Relaxed point defects in HgZnMg34Se36 (P-3m1)

Each is one defect in a periodic cell, named by the atoms that it adds and removes. Nearby atoms may have rearranged, and its site needn't be the most stable one. Unless it was free, the lattice is the bulk crystal's, which may come from another functional.

One Se vacancy (HgMg34Se35Zn, charge -2), relaxed in r2SCAN+rVV10:
71
Lattice="-5.7581 -9.9733 0 -11.5162 0 0 0 0 -12.8" pbc="T T T"
Hg -9.72 -1.051 -11.372
Se -13.515 -7.802 -11.224
Se -9.639 -7.741 -11.215
Se -7.738 -4.356 -11.228
Se -3.873 -4.415 -11.247
Se -11.526 -4.346 -11.21
Se -5.867 -1.097 -11.222
Se -1.942 -1.097 -11.163
Se -5.791 -7.716 -11.143
Mg -5.801 -3.306 -9.651
Mg -11.565 -6.623 -9.643
Mg -7.675 -6.616 -9.635
Mg -3.922 -6.618 -9.625
Mg -1.985 -3.259 -9.629
Mg -3.853 -0.011 -9.635
Mg -13.585 -9.923 -9.541
Mg -5.747 -9.946 -9.548
Mg -9.683 -3.259 -9.544
Se -11.556 -8.847 -8.052
Se -13.473 -5.51 -8.05
Se -7.7 -8.845 -7.989
Se -9.628 -5.52 -8.046
Se -5.794 -5.487 -7.995
Se -7.716 -2.192 -7.997
Se -3.9 -2.204 -8.001
Se -15.401 -8.778 -7.879
Se -11.593 -2.197 -7.893
Mg -11.546 -6.639 -6.453
Mg -9.615 -9.952 -6.426
Mg -13.475 -9.95 -6.409
Mg -7.701 -6.647 -6.421
Mg -3.883 -6.612 -6.396
Mg -9.635 -3.306 -6.41
Mg -5.808 -3.298 -6.426
Mg -1.965 -3.299 -6.408
Zn -5.787 -9.968 -6.292
Se -9.646 -7.734 -4.855
Se -11.55 -4.462 -4.857
Se -7.713 -4.451 -4.851
Se -5.766 -1.076 -4.853
Se -5.805 -7.765 -4.817
Se -13.435 -7.721 -4.843
Se -3.856 -4.426 -4.809
Se -9.645 -1.085 -4.841
Se -1.952 -1.078 -4.825
Mg -13.464 -9.919 -3.269
Mg -9.66 -3.332 -3.275
Mg -5.725 -3.341 -3.26
Mg -9.59 -9.916 -3.21
Mg -15.346 -6.676 -3.198
Mg -7.724 -6.681 -3.209
Mg -11.544 -6.632 -3.214
Mg -13.409 -3.322 -3.21
Mg -5.776 -9.962 -2.979
Se -7.588 -2.259 -1.837
Se -15.314 -8.825 -1.703
Se -7.736 -8.824 -1.654
Se -11.536 -2.276 -1.726
Se -11.521 -8.855 -1.613
Se -13.448 -5.527 -1.589
Se -9.609 -5.538 -1.622
Se -5.771 -5.545 -1.622
Se -3.839 -2.195 -1.623
Mg -9.517 -3.229 -0.215
Mg -7.71 -0.12 -0.204
Mg -9.523 -9.962 -0.018
Mg -7.651 -6.709 -0.009
Mg -3.921 -6.726 -0.012
Mg -11.537 -6.634 -0.027
Mg -5.782 -3.31 -0.043
Mg -1.888 -3.216 -0.026

One Se vacancy (HgMg34Se35Zn, charge +1, atomic moments summing to 0.5 μB), relaxed in r2SCAN+rVV10:
71
Lattice="-5.7581 -9.9733 0 -11.5162 0 0 0 0 -12.8" pbc="T T T"
Hg -10.731 -0.463 -12.279
Se -13.467 -7.782 -11.226
Se -9.605 -7.755 -11.193
Se -5.76 -7.72 -11.156
Se -11.504 -4.374 -11.215
Se -7.728 -4.384 -11.22
Se -3.867 -4.415 -11.222
Se -5.831 -1.083 -11.221
Se -1.943 -1.115 -11.162
Mg -9.614 -9.961 -9.583
Mg -11.523 -6.639 -9.605
Mg -7.695 -6.634 -9.584
Mg -3.875 -6.618 -9.606
Mg -5.777 -3.311 -9.616
Mg -1.966 -3.293 -9.603
Mg -5.939 -9.855 -9.479
Mg -13.287 -9.839 -9.514
Mg -9.624 -3.518 -9.505
Se -15.373 -8.894 -8.077
Se -11.497 -2.169 -8.053
Se -7.744 -2.173 -8.109
Se -11.498 -8.829 -7.964
Se -9.614 -5.571 -7.959
Se -13.445 -5.524 -8.032
Se -5.784 -5.513 -8.003
Se -3.874 -2.198 -8.001
Se -7.708 -8.84 -7.917
Mg -13.482 -9.967 -6.4
Mg -11.554 -6.627 -6.39
Mg -7.676 -6.629 -6.369
Mg -3.867 -6.648 -6.429
Mg -9.622 -3.295 -6.394
Mg -5.795 -3.307 -6.416
Mg -1.942 -3.304 -6.424
Mg -3.857 -0.013 -6.369
Zn -0.036 -0.013 -6.299
Se -5.758 -7.783 -4.835
Se -13.472 -7.743 -4.828
Se -9.629 -7.747 -4.829
Se -11.552 -4.414 -4.824
Se -7.694 -4.406 -4.807
Se -3.867 -4.424 -4.827
Se -9.634 -1.093 -4.83
Se -5.8 -1.114 -4.811
Se -1.915 -1.113 -4.819
Mg -13.435 -9.953 -3.239
Mg -9.553 -9.929 -3.213
Mg -7.692 -6.714 -3.217
Mg -11.542 -6.635 -3.237
Mg -3.847 -6.609 -3.23
Mg -9.615 -3.341 -3.238
Mg -5.775 -3.316 -3.211
Mg -1.968 -3.342 -3.229
Mg -5.763 -9.972 -3.084
Se -11.462 -8.833 -1.654
Se -9.595 -5.604 -1.657
Se -15.295 -8.853 -1.617
Se -7.677 -8.862 -1.647
Se -13.437 -5.53 -1.598
Se -5.768 -5.537 -1.62
Se -11.49 -2.272 -1.616
Se -7.728 -2.185 -1.553
Se -3.849 -2.201 -1.619
Mg -13.276 -9.858 -0.133
Mg -9.606 -3.528 -0.135
Mg -9.518 -9.948 -0.036
Mg -11.504 -6.65 -0.032
Mg -7.657 -6.731 -0.037
Mg -3.873 -6.63 -0.025
Mg -5.768 -3.317 -0.028
Mg -1.951 -3.294 -0.026

One Se vacancy (HgMg34Se35Zn, charge -1, atomic moments summing to 0.4 μB), relaxed in r2SCAN+rVV10:
71
Lattice="-5.7581 -9.9733 0 -11.5162 0 0 0 0 -12.8" pbc="T T T"
Hg -9.879 -0.993 -11.415
Se -13.493 -7.784 -11.233
Se -9.628 -7.745 -11.213
Se -11.526 -4.379 -11.222
Se -7.735 -4.382 -11.238
Se -3.871 -4.41 -11.246
Se -5.852 -1.089 -11.234
Se -1.946 -1.094 -11.165
Se -5.798 -7.697 -11.147
Mg -13.467 -9.877 -9.56
Mg -11.552 -6.634 -9.632
Mg -7.676 -6.615 -9.627
Mg -3.927 -6.614 -9.623
Mg -9.655 -3.402 -9.564
Mg -5.801 -3.308 -9.648
Mg -1.981 -3.256 -9.628
Mg -3.854 -0.007 -9.628
Mg -5.877 -9.853 -9.536
Se -13.475 -5.512 -8.055
Se -7.756 -2.169 -8.077
Se -15.398 -8.819 -7.955
Se -11.541 -8.844 -8.029
Se -7.718 -8.832 -7.961
Se -9.625 -5.543 -8.021
Se -5.794 -5.481 -7.99
Se -11.541 -2.175 -7.981
Se -3.904 -2.203 -8.004
Mg -9.621 -9.965 -6.409
Mg -13.488 -9.95 -6.412
Mg -11.556 -6.635 -6.438
Mg -7.692 -6.633 -6.402
Mg -3.881 -6.626 -6.405
Mg -9.639 -3.297 -6.417
Mg -5.807 -3.296 -6.421
Mg -1.951 -3.294 -6.423
Zn -5.796 -9.966 -6.287
Se -9.643 -7.734 -4.854
Se -11.553 -4.447 -4.86
Se -5.79 -7.768 -4.819
Se -13.447 -7.724 -4.843
Se -7.714 -4.427 -4.838
Se -3.859 -4.424 -4.809
Se -9.649 -1.087 -4.842
Se -5.786 -1.086 -4.842
Se -1.938 -1.092 -4.833
Mg -13.468 -9.921 -3.253
Mg -9.658 -3.329 -3.258
Mg -9.571 -9.919 -3.217
Mg -15.345 -6.682 -3.194
Mg -7.715 -6.691 -3.214
Mg -11.546 -6.628 -3.227
Mg -13.409 -3.324 -3.209
Mg -5.759 -3.324 -3.241
Mg -5.761 -9.972 -2.977
Se -7.717 -8.833 -1.662
Se -11.512 -2.274 -1.68
Se -7.644 -2.223 -1.722
Se -15.307 -8.86 -1.638
Se -11.494 -8.847 -1.638
Se -9.605 -5.561 -1.639
Se -13.45 -5.531 -1.589
Se -5.766 -5.541 -1.63
Se -3.846 -2.198 -1.631
Mg -9.566 -3.363 -0.171
Mg -7.611 0 -0.164
Mg -9.504 -9.958 -0.032
Mg -7.645 -6.723 -0.024
Mg -3.921 -6.706 -0.016
Mg -11.521 -6.645 -0.042
Mg -5.778 -3.315 -0.047
Mg -1.903 -3.225 -0.033

One Mg vacancy (HgMg33Se36Zn, charge -2), relaxed in r2SCAN+rVV10:
71
Lattice="-5.7581 -9.9733 0 -11.5162 0 0 0 0 -12.8" pbc="T T T"
Hg -17.192 -9.937 -11.351
Se -13.456 -7.767 -11.21
Se -9.612 -7.754 -11.213
Se -5.805 -7.431 -11.204
Se -11.522 -4.438 -11.214
Se -7.675 -4.433 -11.2
Se -3.824 -4.429 -11.203
Se -9.324 -1.311 -11.206
Se -2.131 -1.222 -11.2
Se -5.745 -1.097 -11.204
Mg -9.621 -9.97 -9.594
Mg -11.53 -6.653 -9.608
Mg -7.718 -6.604 -9.583
Mg -3.831 -6.606 -9.594
Mg -9.574 -3.381 -9.584
Mg -5.749 -3.32 -9.599
Mg -1.931 -3.342 -9.596
Mg -7.631 -0.014 -9.593
Se -11.52 -8.868 -7.999
Se -15.25 -8.808 -8.018
Se -7.781 -8.784 -8.004
Se -13.441 -5.539 -8.001
Se -9.602 -5.541 -7.992
Se -5.751 -5.522 -7.972
Se -11.495 -2.347 -8.003
Se -7.657 -2.223 -7.972
Se -3.84 -2.22 -7.976
Zn -0.01 -0.003 -7.769
Mg -11.525 -6.651 -6.396
Mg -5.756 -3.323 -6.375
Mg -1.917 -3.283 -6.35
Mg -3.802 -0.017 -6.351
Mg -7.643 -6.665 -6.344
Mg -3.881 -6.674 -6.349
Mg -9.591 -3.285 -6.343
Mg -7.721 -0.025 -6.349
Se -13.423 -7.749 -4.814
Se -9.626 -7.746 -4.811
Se -5.765 -7.742 -4.772
Se -11.522 -4.458 -4.811
Se -7.688 -4.44 -4.794
Se -3.835 -4.438 -4.797
Se -9.592 -1.119 -4.773
Se -5.759 -1.099 -4.796
Se -1.939 -1.119 -4.775
Mg -9.54 -9.972 -3.202
Mg -11.524 -6.651 -3.208
Mg -7.651 -6.692 -3.206
Mg -3.871 -6.698 -3.203
Mg -9.618 -3.278 -3.206
Mg -5.758 -3.324 -3.205
Mg -1.891 -3.276 -3.202
Mg -7.736 -0.006 -3.204
Mg 0.001 0.001 -3.188
Se -15.33 -8.853 -1.613
Se -11.513 -8.864 -1.608
Se -7.692 -8.846 -1.628
Se -13.434 -5.538 -1.606
Se -9.602 -5.544 -1.617
Se -5.751 -5.506 -1.609
Se -11.506 -2.24 -1.626
Se -7.641 -2.23 -1.608
Se -3.859 -2.23 -1.605
Mg -13.44 -9.959 -0.062
Mg -9.566 -9.951 -0.06
Mg -15.349 -6.663 -0.06
Mg -7.709 -6.665 -0.074
Mg -13.404 -3.305 -0.058
Mg -9.623 -3.345 -0.074
Mg -11.528 -6.653 -0.016
Mg -5.752 -3.322 -0.006

One Hg vacancy (Mg34Se36Zn, charge -2), relaxed in r2SCAN+rVV10:
71
Lattice="-5.7581 -9.9733 0 -11.5162 0 0 0 0 -12.8" pbc="T T T"
Se -13.442 -7.761 -11.194
Se -9.604 -7.766 -11.19
Se -5.757 -7.703 -11.152
Se -11.526 -4.433 -11.19
Se -7.679 -4.428 -11.221
Se -3.844 -4.442 -11.221
Se -9.548 -1.134 -11.156
Se -5.771 -1.107 -11.221
Se -1.968 -1.136 -11.157
Mg -0.003 -0.004 -9.816
Mg -11.519 -6.65 -9.616
Mg -7.636 -6.646 -9.616
Mg -3.878 -6.648 -9.614
Mg -9.575 -3.287 -9.615
Mg -5.756 -3.324 -9.622
Mg -1.946 -3.287 -9.617
Mg -7.699 -0.035 -9.613
Mg -3.82 -0.044 -9.615
Se -15.373 -8.876 -7.99
Se -11.504 -8.876 -8.023
Se -7.645 -8.881 -7.983
Se -13.438 -5.526 -8.022
Se -9.585 -5.536 -8.023
Se -5.753 -5.518 -7.968
Se -11.515 -2.189 -7.982
Se -7.653 -2.228 -7.966
Se -3.852 -2.229 -7.97
Mg -13.453 -9.969 -6.408
Mg -15.359 -6.668 -6.406
Mg -11.519 -6.651 -6.432
Mg -7.67 -6.665 -6.402
Mg -9.608 -3.312 -6.403
Mg -5.753 -3.324 -6.378
Mg -1.913 -3.308 -6.401
Zn -11.514 -0.008 -6.399
Mg -3.82 -0.006 -6.403
Se -9.627 -7.751 -4.841
Se -5.759 -7.789 -4.825
Se -13.417 -7.748 -4.837
Se -11.524 -4.462 -4.842
Se -7.687 -4.435 -4.784
Se -3.834 -4.447 -4.786
Se -9.62 -1.094 -4.824
Se -5.771 -1.097 -4.787
Se -1.907 -1.101 -4.818
Mg -13.451 -9.93 -3.19
Mg -9.577 -9.94 -3.194
Mg -15.326 -6.687 -3.192
Mg -7.703 -6.689 -3.195
Mg -11.516 -6.648 -3.185
Mg -13.392 -3.329 -3.195
Mg -9.645 -3.331 -3.194
Mg -5.752 -3.322 -3.192
Mg -11.515 -0.002 -2.991
Se -15.31 -8.839 -1.654
Se -7.724 -8.842 -1.652
Se -11.519 -2.271 -1.653
Se -11.502 -8.863 -1.587
Se -13.431 -5.531 -1.587
Se -9.592 -5.542 -1.587
Se -5.752 -5.544 -1.618
Se -7.679 -2.216 -1.619
Se -3.825 -2.215 -1.615
Mg -13.516 -9.971 -0.007
Mg -15.393 -6.722 -0.004
Mg -7.637 -6.723 -0.002
Mg -11.518 -6.648 -0.003
Mg -9.643 -3.253 -0.003
Mg -5.754 -3.322 -0.006
Mg -1.88 -3.253 -0.002
Mg -3.759 -0.005 -0.003

One Zn vacancy (HgMg34Se36, charge -2), relaxed in r2SCAN+rVV10:
71
Lattice="-5.7581 -9.9733 0 -11.5162 0 0 0 0 -12.8" pbc="T T T"
Mg -7.678 -6.643 -12.798
Mg -5.754 -3.324 -12.769
Mg -1.918 -3.32 -12.797
Mg -3.835 -0.005 -12.795
Hg 0 -0.001 -12.798
Se -9.622 -7.752 -11.238
Se -13.423 -7.747 -11.238
Se -5.77 -7.691 -11.152
Se -11.527 -4.458 -11.238
Se -7.688 -4.435 -11.175
Se -3.829 -4.446 -11.181
Se -9.542 -1.153 -11.151
Se -5.768 -1.097 -11.18
Se -1.982 -1.144 -11.141
Mg -13.434 -9.929 -9.575
Mg -9.597 -9.936 -9.572
Mg -15.32 -6.673 -9.576
Mg -7.718 -6.667 -9.573
Mg -11.517 -6.649 -9.588
Mg -9.636 -3.356 -9.573
Mg -13.401 -3.344 -9.572
Mg -5.755 -3.324 -9.582
Mg -0.002 -0.002 -9.366
Se -11.506 -8.861 -7.987
Se -15.303 -8.837 -8.046
Se -7.729 -8.832 -8.044
Se -13.432 -5.538 -7.987
Se -9.597 -5.548 -7.985
Se -5.748 -5.535 -7.997
Se -11.512 -2.277 -8.045
Se -7.669 -2.216 -7.998
Se -3.84 -2.222 -7.991
Mg -13.521 -9.971 -6.401
Mg -15.396 -6.727 -6.4
Mg -7.632 -6.722 -6.399
Mg -11.517 -6.65 -6.399
Mg -9.642 -3.253 -6.399
Mg -5.756 -3.325 -6.4
Mg -13.391 -3.25 -6.399
Mg -3.75 -0.004 -6.399
Se -13.431 -7.753 -4.808
Se -9.607 -7.759 -4.801
Se -5.76 -7.695 -4.754
Se -11.526 -4.442 -4.802
Se -7.675 -4.427 -4.814
Se -3.84 -4.436 -4.812
Se -9.542 -1.142 -4.754
Se -5.764 -1.113 -4.812
Se -1.974 -1.141 -4.753
Mg -5.759 -9.972 -3.433
Mg -11.519 -6.65 -3.216
Mg -7.638 -6.62 -3.226
Mg -3.871 -6.63 -3.226
Mg -9.556 -3.308 -3.226
Mg -5.756 -3.325 -3.21
Mg -1.952 -3.302 -3.222
Mg -7.674 -0.038 -3.226
Mg -3.837 -0.044 -3.224
Se -15.292 -8.834 -1.658
Se -11.502 -8.876 -1.619
Se -7.73 -8.822 -1.646
Se -13.444 -5.528 -1.617
Se -9.584 -5.54 -1.624
Se -5.748 -5.517 -1.56
Se -11.5 -2.281 -1.646
Se -7.654 -2.223 -1.561
Se -3.849 -2.227 -1.561
Mg -13.436 -9.969 -0.003
Mg -15.354 -6.654 -0.003
Mg -11.519 -6.65 -0.03
Mg -9.596 -3.332 0.001

One interstitial Se atom (HgMg34Se37Zn, charge -2), relaxed in r2SCAN+rVV10:
73
Lattice="-5.7581 -9.9733 0 -11.5162 0 0 0 0 -12.8" pbc="T T T"
Hg -5.753 -9.761 -12.778
Mg -11.521 -6.657 -12.762
Mg -7.73 -0.039 -12.786
Mg -3.784 -0.032 -12.785
Mg -15.197 -6.934 -12.67
Mg -7.847 -6.917 -12.669
Mg -13.401 -3.274 -12.729
Mg -9.636 -3.274 -12.729
Mg -5.758 -3.185 -12.63
Se -11.525 -4.425 -11.157
Se -5.762 -1.069 -11.163
Se -13.385 -7.809 -11.13
Se -9.657 -7.808 -11.129
Se -7.757 -4.391 -11.029
Se -3.772 -4.392 -11.033
Se -9.466 -1.184 -11.028
Se -2.051 -1.172 -11.037
Se -5.763 -7.593 -10.737
Mg -11.516 -0.001 -9.739
Mg -11.519 -6.621 -9.558
Mg -7.709 -6.567 -9.483
Mg -3.813 -6.562 -9.485
Mg -9.566 -3.299 -9.517
Mg -5.76 -3.338 -9.526
Mg -1.958 -3.295 -9.523
Mg -7.658 -0.055 -9.528
Mg -3.853 -0.051 -9.527
Se -15.297 -8.873 -7.972
Se -11.51 -8.877 -7.987
Se -7.717 -8.876 -7.973
Se -13.4 -5.52 -7.983
Se -9.628 -5.523 -7.981
Se -5.753 -5.473 -7.856
Se -7.637 -2.208 -7.904
Se -3.874 -2.206 -7.907
Se -11.517 -2.149 -7.929
Zn -5.737 -9.896 -6.482
Mg -15.357 -6.68 -6.395
Mg -7.674 -6.682 -6.396
Mg -11.518 -6.611 -6.427
Mg -9.632 -3.264 -6.372
Mg -5.759 -3.33 -6.354
Mg -1.892 -3.26 -6.369
Mg -7.732 -0.015 -6.396
Mg -3.773 -0.015 -6.394
Se -5.76 -7.93 -4.984
Se -13.333 -7.761 -4.886
Se -9.706 -7.762 -4.883
Se -7.802 -4.398 -4.907
Se -3.724 -4.399 -4.899
Se -11.522 -4.469 -4.805
Se -9.609 -1.102 -4.767
Se -5.762 -1.071 -4.796
Se -1.929 -1.107 -4.748
Mg -15.038 -6.701 -3.304
Mg -7.998 -6.695 -3.308
Mg -11.518 -6.642 -3.153
Mg -13.414 -3.337 -3.202
Mg -9.62 -3.34 -3.207
Mg -5.75 -3.129 -3.24
Mg -7.634 -0.022 -3.221
Mg -3.881 -0.014 -3.216
Mg -5.767 -9.97 -3.035
Se -5.757 -5.617 -2.758
Se -15.153 -8.793 -1.81
Se -7.879 -8.778 -1.803
Se -11.511 -2.364 -1.691
Se -11.513 -8.89 -1.556
Se -7.655 -2.271 -1.567
Se -3.856 -2.271 -1.553
Se -13.451 -5.539 -1.525
Se -9.585 -5.539 -1.525
Se -5.759 -5.674 -0.471

One interstitial Mg atom (HgMg35Se36Zn, charge +2), loosely relaxed in r2SCAN+rVV10:
73
Lattice="-5.7581 -9.9733 0 -11.5162 0 0 0 0 -12.8" pbc="T T T"
Hg -5.754 -9.923 -12.791
Se -13.419 -7.755 -11.255
Se -9.632 -7.749 -11.248
Se -11.524 -4.386 -11.164
Se -7.669 -4.433 -11.205
Se -3.855 -4.434 -11.214
Se -9.525 -1.156 -11.176
Se -5.762 -1.122 -11.237
Se -2.003 -1.147 -11.157
Se -5.769 -7.688 -11.078
Mg -15.226 -6.611 -9.658
Mg -7.815 -6.606 -9.654
Mg -11.518 -0.111 -9.712
Mg -7.587 -0.024 -9.665
Mg -3.929 -0.019 -9.657
Mg -11.523 -6.652 -9.647
Mg -9.551 -3.326 -9.614
Mg -5.756 -3.309 -9.64
Mg -1.976 -3.319 -9.612
Se -15.179 -8.866 -8.09
Se -7.847 -8.844 -8.072
Se -11.514 -8.85 -8.015
Se -13.399 -5.498 -8.026
Se -9.638 -5.5 -8.023
Se -7.65 -2.231 -7.999
Se -3.863 -2.226 -7.99
Se -11.515 -2.146 -7.961
Se -5.747 -5.554 -7.944
Mg -5.75 -7.986 -7.39
Mg -11.522 -6.636 -6.4
Mg -9.563 -3.33 -6.404
Mg -5.763 -3.297 -6.369
Mg -1.96 -3.328 -6.4
Mg -7.634 -0.007 -6.398
Mg -3.892 -0.001 -6.392
Mg -15.077 -6.469 -6.309
Mg -7.96 -6.486 -6.303
Zn -11.533 -0.664 -6.014
Se -5.771 -7.804 -4.898
Se -13.407 -7.753 -4.793
Se -9.644 -7.748 -4.783
Se -11.523 -4.405 -4.835
Se -7.679 -4.41 -4.769
Se -3.85 -4.406 -4.764
Se -9.538 -1.142 -4.777
Se -5.764 -1.105 -4.789
Se -1.999 -1.137 -4.761
Mg -13.371 -9.95 -3.171
Mg -9.663 -9.947 -3.163
Mg -15.322 -6.611 -3.187
Mg -11.524 -6.605 -3.186
Mg -7.706 -6.607 -3.185
Mg -13.432 -3.358 -3.174
Mg -9.597 -3.359 -3.18
Mg -5.758 -3.302 -3.157
Mg -5.755 -9.957 -3.114
Se -15.295 -8.813 -1.68
Se -7.73 -8.805 -1.662
Se -11.511 -8.839 -1.599
Se -5.751 -5.562 -1.616
Se -13.43 -5.523 -1.591
Se -9.601 -5.528 -1.594
Se -11.507 -2.26 -1.647
Se -7.676 -2.205 -1.605
Se -3.828 -2.202 -1.601
Mg -13.425 -9.967 -0.032
Mg -9.606 -9.966 -0.021
Mg -11.521 -6.611 -0.008
Mg -7.679 -6.64 -0.003
Mg -3.837 -6.642 -0.008
Mg -9.598 -3.328 -0.003
Mg -5.757 -3.336 -0.025
Mg -1.918 -3.321 0.001

One interstitial Hg atom (Hg2Mg34Se36Zn, charge +2), loosely relaxed in r2SCAN+rVV10:
73
Lattice="-5.7581 -9.9733 0 -11.5162 0 0 0 0 -12.8" pbc="T T T"
Mg -11.523 -6.584 -12.791
Se -13.446 -7.713 -11.229
Se -9.61 -7.705 -11.229
Se -5.773 -7.652 -11.164
Se -11.524 -4.369 -11.213
Se -7.673 -4.387 -11.226
Se -3.85 -4.394 -11.228
Se -9.541 -1.111 -11.167
Se -5.768 -1.088 -11.24
Se -1.991 -1.101 -11.148
Mg -13.358 -9.963 -9.673
Mg -9.693 -9.959 -9.669
Mg -5.765 -9.93 -9.703
Mg -11.525 -6.613 -9.662
Mg -3.833 -6.555 -9.646
Mg -7.696 -6.537 -9.647
Mg -9.559 -3.322 -9.645
Mg -5.755 -3.313 -9.631
Mg -1.964 -3.315 -9.642
Se -15.189 -8.762 -8.106
Se -7.856 -8.735 -8.107
Se -11.506 -2.185 -8.067
Se -11.524 -8.814 -8.038
Se -13.428 -5.5 -8.043
Se -9.61 -5.496 -8.043
Se -5.752 -5.528 -7.97
Se -7.638 -2.177 -8.027
Se -3.869 -2.172 -8.019
Hg -5.774 -9.276 -6.696
Mg -9.334 -3.425 -6.496
Mg -2.178 -3.43 -6.492
Mg -13.384 -9.917 -6.439
Mg -9.666 -9.908 -6.438
Mg -15.304 -6.572 -6.408
Mg -11.52 -6.616 -6.45
Mg -7.729 -6.562 -6.405
Mg -5.754 -3.287 -6.414
Zn -11.522 -1.927 -5.666
Se -11.521 -4.322 -4.886
Se -13.421 -7.693 -4.824
Se -9.621 -7.69 -4.82
Se -7.652 -4.397 -4.786
Se -3.86 -4.397 -4.785
Se -9.499 -1.102 -4.779
Se -5.764 -1.061 -4.8
Se -2.024 -1.077 -4.779
Se -5.772 -7.638 -4.688
Mg -13.337 -9.886 -3.157
Mg -9.693 -9.885 -3.153
Mg -15.282 -6.573 -3.177
Mg -11.52 -6.632 -3.165
Mg -7.744 -6.562 -3.175
Mg -9.509 -3.301 -3.172
Mg -5.753 -3.267 -3.173
Mg -1.993 -3.296 -3.171
Mg -5.75 -9.862 -3.147
Se -15.267 -8.783 -1.669
Se -7.757 -8.772 -1.653
Se -11.507 -2.225 -1.706
Se -11.513 -8.796 -1.576
Se -13.416 -5.477 -1.61
Se -9.616 -5.481 -1.616
Se -5.746 -5.506 -1.616
Se -7.656 -2.158 -1.597
Se -3.842 -2.155 -1.594
Mg -13.442 -9.923 -0.007
Mg -9.596 -9.922 0.001
Hg -5.762 -9.939 -0.029
Mg -7.682 -6.597 -0.014
Mg -3.838 -6.607 -0.015
Mg -9.602 -3.269 -0.017
Mg -5.754 -3.299 -0.023
Mg -1.916 -3.263 -0.01

One interstitial Hg atom (Hg2Mg34Se36Zn, charge +1, atomic moments summing to 0.6 μB), loosely relaxed in r2SCAN+rVV10:
73
Lattice="-5.7581 -9.9733 0 -11.5162 0 0 0 0 -12.8" pbc="T T T"
Se -13.428 -7.699 -11.258
Se -9.624 -7.702 -11.259
Se -5.773 -7.644 -11.173
Se -11.529 -4.384 -11.239
Se -7.67 -4.385 -11.216
Se -3.849 -4.394 -11.221
Se -9.539 -1.115 -11.166
Se -5.767 -1.071 -11.226
Se -1.992 -1.105 -11.15
Mg -13.364 -9.934 -9.666
Mg -9.675 -9.933 -9.661
Mg -11.521 -6.614 -9.66
Mg -5.766 -9.927 -9.604
Mg -7.705 -6.554 -9.647
Mg -3.823 -6.563 -9.648
Mg -9.562 -3.343 -9.647
Mg -5.754 -3.301 -9.618
Mg -1.96 -3.331 -9.643
Se -15.183 -8.745 -8.16
Se -7.851 -8.729 -8.157
Se -11.505 -2.276 -8.126
Se -11.515 -8.814 -8.031
Se -13.432 -5.511 -8.041
Se -9.601 -5.516 -8.037
Se -5.752 -5.519 -7.98
Se -7.651 -2.176 -8.025
Se -3.859 -2.173 -8.016
Hg -5.759 -9.331 -6.591
Mg -9.365 -3.433 -6.488
Mg -2.151 -3.435 -6.482
Mg -13.416 -9.912 -6.449
Mg -9.621 -9.91 -6.446
Mg -11.52 -6.614 -6.449
Mg -7.701 -6.597 -6.41
Mg -3.817 -6.6 -6.414
Mg -5.756 -3.276 -6.415
Zn -11.52 -1.79 -5.743
Se -11.528 -4.314 -4.892
Se -13.429 -7.696 -4.833
Se -9.618 -7.7 -4.825
Se -7.648 -4.402 -4.795
Se -3.87 -4.402 -4.794
Se -5.765 -1.052 -4.81
Se -9.453 -1.162 -4.724
Se -2.068 -1.142 -4.725
Se -5.771 -7.548 -4.622
Mg -13.343 -9.887 -3.167
Mg -9.688 -9.889 -3.163
Mg -5.754 -9.852 -3.186
Mg -11.523 -6.616 -3.196
Mg -7.734 -6.55 -3.17
Mg -3.786 -6.559 -3.174
Mg -9.514 -3.319 -3.174
Mg -5.758 -3.255 -3.179
Mg -1.996 -3.308 -3.174
Se -15.273 -8.784 -1.668
Se -7.754 -8.772 -1.653
Se -11.506 -2.225 -1.696
Se -11.51 -8.795 -1.596
Se -13.42 -5.475 -1.623
Se -9.615 -5.484 -1.627
Se -5.751 -5.471 -1.578
Se -7.656 -2.159 -1.581
Se -3.852 -2.159 -1.582
Mg -13.445 -9.921 -0.009
Mg -9.591 -9.925 -0.002
Hg -5.763 -9.945 -0.003
Mg -11.523 -6.583 -0.011
Mg -7.677 -6.597 -0.011
Mg -3.847 -6.606 -0.016
Mg -9.603 -3.265 -0.016
Mg -5.756 -3.28 -0.01
Mg -1.918 -3.255 -0.013
